Relaxed structures: Fm-3m Li2Te(110) on I-42d AgGaSe2(101)

4 cells of Li2Te(110) on 3 of AgGaSe2(101), with [1-11] along [1-3-1]; the film is strained by −2.1% and −3.8% in the plane and +1.7% along its normal. The learned potential PET-MAD placed the film on the substrate, for up to three pairs of terminations. DFT then relaxed up to 6 Å on each side of the interface, with the rest of the substrate held and the rest of the film rigid, and the same atoms of each slab alone.

The interface (30 Ag, 30 Ga, 64 Li, 60 Se and 32 Te atoms), relaxed in r2SCAN+rVV10:
216
Lattice="8.9723 6.2408 0 -8.9723 6.2408 0 0 0 57.6" pbc="T T F"
Se -1.399 3.966 7.231
Se 4.583 3.966 7.231
Se 1.592 10.207 7.231
Se 1.618 1.597 8.051
Se -1.373 7.838 8.051
Se 4.609 7.838 8.051
Ga -6.334 5.726 8.32
Ga -0.353 5.726 8.32
Ga 5.629 5.726 8.32
Ga -2.99 3.384 8.905
Ga 2.992 3.384 8.905
Ga 0.001 9.625 8.905
Se -4.347 5.357 9.535
Se 1.634 5.357 9.535
Se 7.616 5.357 9.535
Ag 0.161 1.218 10.206
Ag -2.83 7.459 10.206
Ag 3.151 7.459 10.206
Se -1.709 2.935 10.925
Se -4.699 9.176 10.925
Se 1.282 9.176 10.925
Ag -5.982 4.845 11.545
Ag 0 4.845 11.545
Ag 5.981 4.845 11.545
Se -7.477 6.859 12.4
Se -1.495 6.859 12.4
Se 4.486 6.859 12.4
Ga -2.991 2.449 12.895
Ga 2.991 2.449 12.895
Ga 0 8.69 12.895
Se -4.302 4.367 13.551
Se 1.679 4.367 13.551
Se -1.311 10.608 13.551
Ga 0 0.045 14.208
Ga -2.991 6.286 14.208
Ga 2.991 6.286 14.208
Se -1.495 1.875 14.703
Se -4.486 8.116 14.703
Se 1.495 8.116 14.703
Ag 0 3.882 15.52
Ag -2.991 10.123 15.52
Ag 2.991 10.123 15.52
Se -7.661 5.801 16.176
Se -1.679 5.801 16.176
Se 4.302 5.801 16.176
Ag -5.981 7.719 16.833
Ag 0 7.719 16.833
Ag 5.981 7.719 16.833
Se -4.486 3.485 17.65
Se 1.495 3.485 17.65
Se -1.495 9.726 17.65
Ga -2.991 5.315 18.145
Ga 2.991 5.315 18.145
Ga 0 11.556 18.145
Se -1.311 0.993 18.801
Se -4.302 7.234 18.801
Se 1.679 7.234 18.801
Ga 0 2.912 19.458
Ga -2.991 9.152 19.458
Ga 2.991 9.152 19.458
Se -1.495 4.742 19.952
Se 4.486 4.742 19.952
Se 1.495 10.983 19.952
Ag -5.981 6.749 20.77
Ag 0 6.749 20.77
Ag 5.981 6.749 20.77
Se 1.311 2.426 21.426
Se -1.679 8.667 21.426
Se 4.302 8.667 21.426
Ag -2.991 4.345 22.083
Ag 2.991 4.345 22.083
Ag 0 10.586 22.083
Se -4.486 6.352 22.9
Se 1.495 6.352 22.9
Se 7.477 6.352 22.9
Ga 0 1.941 23.395
Ga -2.991 8.182 23.395
Ga 2.991 8.182 23.395
Se -1.311 3.86 24.051
Se 4.67 3.86 24.051
Se 1.679 10.1 24.051
Ga -5.981 5.778 24.708
Ga 0 5.778 24.708
Ga 5.981 5.778 24.708
Se 1.495 1.368 25.202
Se -1.495 7.608 25.202
Se 4.486 7.609 25.202
Ag -2.991 3.374 26.02
Ag 2.991 3.374 26.02
Ag 0 9.615 26.02
Se -4.67 5.293 26.676
Se 1.311 5.293 26.676
Se 7.293 5.293 26.676
Ag 0.164 0.842 27.429
Ag 3.157 7.051 27.386
Ag -2.944 7.163 27.352
Se 1.622 9.105 28.044
Se -1.467 2.823 28.102
Se -4.492 9.152 28.143
Ga 0.015 4.668 28.606
Ga 5.95 4.749 28.602
Ga -5.936 4.72 28.65
Se -1.31 6.592 29.314
Se -7.179 6.655 29.447
Se 4.636 6.599 29.47
Ga 0.099 8.512 29.807
Ga -2.937 2.296 29.964
Ga 3.124 2.362 30.063
Se -1.253 10.493 30.13
Se -4.275 4.29 30.341
Se 1.522 4.199 30.439
Ag -0.307 0.358 30.947
Ag 3 6.282 31.533
Ag -2.736 6.383 31.558
Ag -0.732 4.196 31.778
Se 1.01 8.075 31.943
Ag 2.865 9.808 31.965
Se -1.993 1.868 32.11
Se -4.661 8.163 32.085
Ag -2.57 9.584 32.103
Li 5.244 6.701 33.859
Li 0.554 9.71 33.973
Li 0.409 0.336 34.092
Li -3.897 3.657 34.056
Te 2.826 5.259 34.145
Te -1.756 5.384 34.073
Li -4.172 6.756 34.135
Li 0.574 6.773 34.088
Li 4.816 3.536 34.211
Li 0.583 3.765 34.214
Te -6.266 5.136 34.218
Te -1.721 11.156 34.216
Te 0.476 2.039 36.323
Te 5.04 8.277 36.33
Li -1.757 3.639 36.406
Li 2.761 3.629 36.44
Li 7.203 6.617 36.416
Li 2.799 6.724 36.432
Te 0.536 8.248 36.447
Li 2.757 9.823 36.44
Li -6.256 6.681 36.477
Li -1.718 6.76 36.483
Te -4.015 8.236 36.468
Li -1.727 9.768 36.499
Li 0.51 0.48 38.754
Li -3.976 3.559 38.754
Li 0.51 3.559 38.754
Li 4.996 3.559 38.754
Te -6.22 5.14 38.754
Te -1.734 5.14 38.754
Te 2.753 5.14 38.754
Te 7.239 5.14 38.754
Li -3.977 6.721 38.754
Li 0.51 6.721 38.754
Li 4.996 6.721 38.754
Li 0.51 9.799 38.754
Te 0.51 2.019 41.085
Li -1.733 3.6 41.086
Li 2.753 3.6 41.086
Li -6.219 6.679 41.086
Li -1.733 6.679 41.086
Li 2.753 6.679 41.086
Li 7.239 6.679 41.086
Te -3.977 8.26 41.085
Te 0.509 8.26 41.085
Te 4.996 8.26 41.085
Li -1.733 9.841 41.086
Li 2.753 9.841 41.086
Li 0.51 0.48 43.417
Li -3.976 3.559 43.417
Li 0.51 3.559 43.417
Li 4.996 3.559 43.417
Te -6.22 5.14 43.417
Te -1.734 5.14 43.417
Te 2.753 5.14 43.417
Te 7.239 5.14 43.417
Li -3.977 6.721 43.417
Li 0.51 6.721 43.417
Li 4.996 6.721 43.417
Li 0.51 9.799 43.417
Te 0.51 2.019 45.748
Li -1.733 3.6 45.748
Li 2.753 3.6 45.748
Li -6.219 6.679 45.748
Li -1.733 6.679 45.748
Li 2.753 6.679 45.748
Li 7.239 6.679 45.748
Te -3.977 8.26 45.748
Te 0.509 8.26 45.748
Te 4.996 8.26 45.748
Li -1.733 9.841 45.748
Li 2.753 9.841 45.748
Li 0.511 0.512 48.082
Li -3.974 3.527 48.086
Li 0.512 3.527 48.086
Li 4.998 3.527 48.086
Te -6.217 5.14 48.074
Te -1.731 5.14 48.074
Te 2.755 5.14 48.074
Te 7.241 5.14 48.074
Li -3.975 6.752 48.082
Li 0.511 6.752 48.082
Li 4.998 6.752 48.082
Li 0.512 9.768 48.086
Li -1.727 3.44 50.221
Li 2.759 3.44 50.221
Li -6.211 6.841 50.224
Li -1.725 6.841 50.224
Li 2.762 6.841 50.224
Li 7.248 6.841 50.224
Li -1.727 9.681 50.221
Li 2.759 9.681 50.221
Te 0.517 2.021 50.428
Te -3.969 8.261 50.428
Te 0.517 8.261 50.428
Te 5.004 8.261 50.428

The strained slab of Fm-3m Li2Te(110) alone (64 Li and 32 Te atoms), relaxed in r2SCAN+rVV10:
96
Lattice="8.9723 6.2408 0 -8.9723 6.2408 0 0 0 30.24" pbc="T T F"
Te -6.213 5.136 6.941
Te -1.73 5.136 6.943
Te 2.757 5.137 6.943
Te 7.243 5.138 6.944
Li -3.971 3.714 7.15
Li 0.515 3.713 7.151
Li 5.002 3.716 7.153
Li -8.457 6.556 7.159
Li -3.973 6.556 7.154
Li 0.512 6.555 7.158
Li 4.998 6.555 7.163
Li 0.515 9.958 7.157
Te 0.509 2.016 9.3
Li -1.732 3.631 9.285
Li 2.749 3.631 9.286
Li -6.214 6.642 9.285
Li -1.736 6.644 9.286
Li 2.752 6.646 9.288
Li 7.242 6.644 9.286
Te -3.979 8.257 9.298
Te 0.507 8.256 9.3
Te 4.994 8.258 9.301
Li -1.734 9.87 9.289
Li 2.753 9.866 9.288
Li 0.505 0.476 11.625
Li -3.981 3.554 11.625
Li 0.505 3.554 11.625
Li 4.991 3.554 11.625
Te -6.225 5.136 11.624
Te -1.738 5.136 11.624
Te 2.748 5.136 11.624
Te 7.234 5.136 11.624
Li -3.981 6.717 11.625
Li 0.505 6.717 11.625
Li 4.991 6.717 11.625
Li 0.505 9.795 11.625
Te 0.505 2.015 13.956
Li -1.738 3.596 13.956
Li 2.748 3.596 13.956
Li -6.224 6.675 13.956
Li -1.738 6.675 13.956
Li 2.748 6.675 13.956
Li 7.234 6.675 13.956
Te -3.981 8.256 13.956
Te 0.505 8.256 13.956
Te 4.991 8.256 13.956
Li -1.738 9.837 13.956
Li 2.748 9.837 13.956
Li 0.505 0.476 16.287
Li -3.981 3.554 16.287
Li 0.505 3.554 16.287
Li 4.991 3.554 16.287
Te -6.225 5.136 16.287
Te -1.738 5.136 16.287
Te 2.748 5.136 16.287
Te 7.234 5.136 16.287
Li -3.981 6.717 16.287
Li 0.505 6.717 16.287
Li 4.991 6.717 16.287
Li 0.505 9.795 16.287
Te 0.505 2.015 18.618
Li -1.738 3.596 18.619
Li 2.748 3.596 18.619
Li -6.224 6.675 18.619
Li -1.738 6.675 18.619
Li 2.748 6.675 18.619
Li 7.234 6.675 18.619
Te -3.981 8.256 18.618
Te 0.505 8.256 18.618
Te 4.991 8.256 18.618
Li -1.738 9.837 18.619
Li 2.748 9.837 18.619
Te -6.222 5.136 20.944
Te -1.736 5.136 20.944
Te 2.75 5.136 20.944
Te 7.236 5.136 20.944
Li 0.507 0.507 20.952
Li -3.979 3.523 20.957
Li 0.507 3.523 20.957
Li 4.993 3.523 20.957
Li -3.979 6.748 20.952
Li 0.507 6.748 20.952
Li 4.993 6.748 20.952
Li 0.507 9.764 20.957
Li -1.732 3.436 23.091
Li 2.754 3.436 23.091
Li -6.216 6.837 23.094
Li -1.729 6.837 23.094
Li 2.757 6.837 23.094
Li 7.243 6.837 23.094
Li -1.732 9.677 23.091
Li 2.754 9.677 23.091
Te 0.513 2.017 23.299
Te -3.973 8.257 23.299
Te 0.513 8.257 23.299
Te 4.999 8.257 23.299

The interface (30 Ag, 30 Ga, 64 Li, 60 Se and 32 Te atoms), relaxed in r2SCAN+rVV10:
216
Lattice="8.9723 6.2408 0 -8.9723 6.2408 0 0 0 57.6" pbc="T T F"
Se -5.089 6.401 7.186
Se 0.893 6.401 7.186
Se 6.874 6.401 7.186
Ag -3.182 4.954 7.732
Ag 2.8 4.954 7.732
Ag -0.191 11.195 7.732
Ag -0.307 1.465 8.519
Ag -3.298 7.706 8.519
Ag 2.684 7.706 8.519
Se -1.359 3.883 9.012
Se 4.622 3.883 9.012
Se 1.631 10.124 9.012
Ga -5.9 5.856 9.347
Ga 0.081 5.856 9.347
Ga 6.063 5.856 9.347
Se 1.711 1.488 10.121
Se -1.28 7.729 10.121
Se 4.702 7.729 10.121
Ga -2.985 3.444 10.762
Ga 2.996 3.444 10.762
Ga 0.005 9.684 10.762
Se -4.489 5.259 11.246
Se 1.492 5.259 11.246
Se 7.474 5.259 11.246
Ag 0 1.016 12.067
Ag -2.991 7.256 12.067
Ag 2.991 7.256 12.067
Se -1.679 2.934 12.723
Se -4.67 9.175 12.723
Se 1.311 9.175 12.723
Ag -5.981 4.853 13.379
Ag 0 4.853 13.379
Ag 5.981 4.853 13.379
Se -7.477 6.859 14.197
Se -1.495 6.859 14.197
Se 4.486 6.859 14.197
Ga -2.991 2.449 14.692
Ga 2.991 2.449 14.692
Ga 0 8.69 14.692
Se -4.302 4.367 15.348
Se 1.679 4.367 15.348
Se -1.311 10.608 15.348
Ga 0 0.045 16.004
Ga -2.991 6.286 16.004
Ga 2.991 6.286 16.004
Se -1.495 1.875 16.499
Se -4.486 8.116 16.499
Se 1.495 8.116 16.499
Ag 0 3.882 17.317
Ag -2.991 10.123 17.317
Ag 2.991 10.123 17.317
Se -7.661 5.801 17.973
Se -1.679 5.801 17.973
Se 4.302 5.801 17.973
Ag -5.981 7.719 18.629
Ag 0 7.719 18.629
Ag 5.981 7.719 18.629
Se -4.486 3.485 19.447
Se 1.495 3.485 19.447
Se -1.495 9.726 19.447
Ga -2.991 5.315 19.942
Ga 2.991 5.315 19.942
Ga 0 11.556 19.942
Se -1.311 0.993 20.598
Se -4.302 7.234 20.598
Se 1.679 7.234 20.598
Ga 0 2.912 21.254
Ga -2.991 9.152 21.254
Ga 2.991 9.152 21.254
Se -1.495 4.742 21.749
Se 4.486 4.742 21.749
Se 1.495 10.983 21.749
Ag -5.981 6.749 22.567
Ag 0 6.749 22.567
Ag 5.981 6.749 22.567
Se 1.311 2.426 23.223
Se -1.679 8.667 23.223
Se 4.302 8.667 23.223
Ag -2.991 4.345 23.879
Ag 2.991 4.345 23.879
Ag 0 10.586 23.879
Se -4.486 6.352 24.697
Se 1.495 6.352 24.697
Se 7.477 6.352 24.697
Ga 0 1.941 25.192
Ga -2.991 8.182 25.192
Ga 2.991 8.182 25.192
Se -1.311 3.86 25.848
Se 4.67 3.86 25.848
Se 1.679 10.1 25.848
Ga -5.981 5.778 26.504
Ga 0 5.778 26.504
Ga 5.981 5.778 26.504
Se 1.495 1.368 26.999
Se -1.495 7.608 26.999
Se 4.486 7.609 26.999
Ag -2.996 3.388 27.825
Ag 2.968 3.388 27.815
Ag 0.238 9.448 27.988
Se 7.33 5.161 28.397
Se 1.352 5.369 28.44
Se -4.78 5.191 28.497
Ag -3.223 7.216 28.92
Ag 0.05 0.769 29.108
Ag 3.057 7.256 29.211
Se -1.329 2.93 29.792
Se -4.483 9.278 29.938
Ga 5.945 4.962 30.336
Se 1.503 9.14 30.29
Ga -0.011 4.867 30.368
Ga -5.984 4.815 30.582
Se -1.506 6.695 30.867
Se -7.328 6.73 31.159
Se 4.724 6.797 31.234
Ga -2.796 2.466 31.615
Ga 2.948 2.508 31.709
Ga -0.377 8.6 31.779
Se -4.145 4.432 32.097
Se 1.603 4.497 32.099
Se -1.577 10.66 32.183
Li -2.908 6.455 33.096
Li 0.148 12.352 33.127
Te -1.368 1.99 33.876
Li 5.449 6.384 33.934
Te -5.103 8.082 34.027
Li 1.448 6.141 34.124
Li -2.857 9.569 34.15
Li 1.161 3.095 34.192
Te -0.721 7.825 34.318
Li -3.717 3.434 34.38
Li 1.381 9.494 34.412
Te 3.363 7.907 34.47
Te 1.143 11.334 36.302
Li 3.531 3.312 36.435
Te 5.742 4.876 36.422
Li -5.54 6.506 36.365
Li 7.83 6.556 36.404
Li -1.182 3.344 36.455
Te 1.198 4.71 36.472
Te -3.323 4.973 36.508
Li -0.949 9.6 36.529
Li -0.993 6.32 36.608
Li 3.427 6.376 36.592
Li 3.381 9.6 36.582
Te -1.05 1.769 38.795
Li -3.293 3.349 38.795
Li 1.193 3.349 38.795
Li -7.779 6.428 38.795
Li -3.293 6.428 38.795
Li 1.193 6.428 38.795
Li 5.679 6.428 38.795
Te -5.537 8.009 38.795
Te -1.05 8.009 38.795
Te 3.436 8.009 38.795
Li -3.293 9.59 38.795
Li 1.193 9.59 38.795
Li -1.05 3.308 41.126
Li 3.436 3.308 41.126
Te -3.293 4.889 41.126
Te 1.193 4.889 41.126
Te 5.679 4.889 41.126
Li -5.536 6.47 41.126
Li -1.05 6.47 41.126
Li 3.436 6.47 41.126
Li 7.922 6.47 41.126
Li -1.05 9.549 41.126
Li 3.436 9.549 41.126
Te 1.193 11.13 41.126
Te -1.05 1.769 43.457
Li -3.293 3.349 43.458
Li 1.193 3.349 43.458
Li -7.779 6.428 43.458
Li -3.293 6.428 43.458
Li 1.193 6.428 43.458
Li 5.679 6.428 43.458
Te -5.537 8.009 43.457
Te -1.05 8.009 43.457
Te 3.436 8.009 43.457
Li -3.293 9.59 43.458
Li 1.193 9.59 43.458
Li -1.05 3.308 45.789
Li 3.436 3.308 45.789
Te -3.293 4.889 45.789
Te 1.193 4.889 45.789
Te 5.679 4.889 45.789
Li -5.536 6.47 45.789
Li -1.05 6.47 45.789
Li 3.436 6.47 45.789
Li 7.922 6.47 45.789
Li -1.05 9.549 45.789
Li 3.436 9.549 45.789
Te 1.193 11.13 45.789
Te -1.048 1.769 48.115
Li -3.292 3.381 48.123
Li 1.195 3.381 48.123
Li -7.777 6.397 48.127
Li -3.291 6.397 48.127
Li 1.195 6.397 48.127
Li 5.681 6.397 48.127
Te -5.534 8.01 48.115
Te -1.048 8.01 48.115
Te 3.438 8.01 48.115
Li -3.291 9.622 48.123
Li 1.195 9.622 48.123
Li -1.042 3.469 50.264
Li 3.445 3.469 50.264
Li -5.53 6.31 50.262
Li -1.044 6.31 50.262
Li 3.442 6.31 50.262
Li 7.928 6.31 50.262
Li -1.042 9.71 50.264
Li 3.445 9.71 50.264
Te -3.285 4.89 50.469
Te 1.201 4.89 50.469
Te 5.687 4.89 50.469
Te 1.201 11.131 50.469
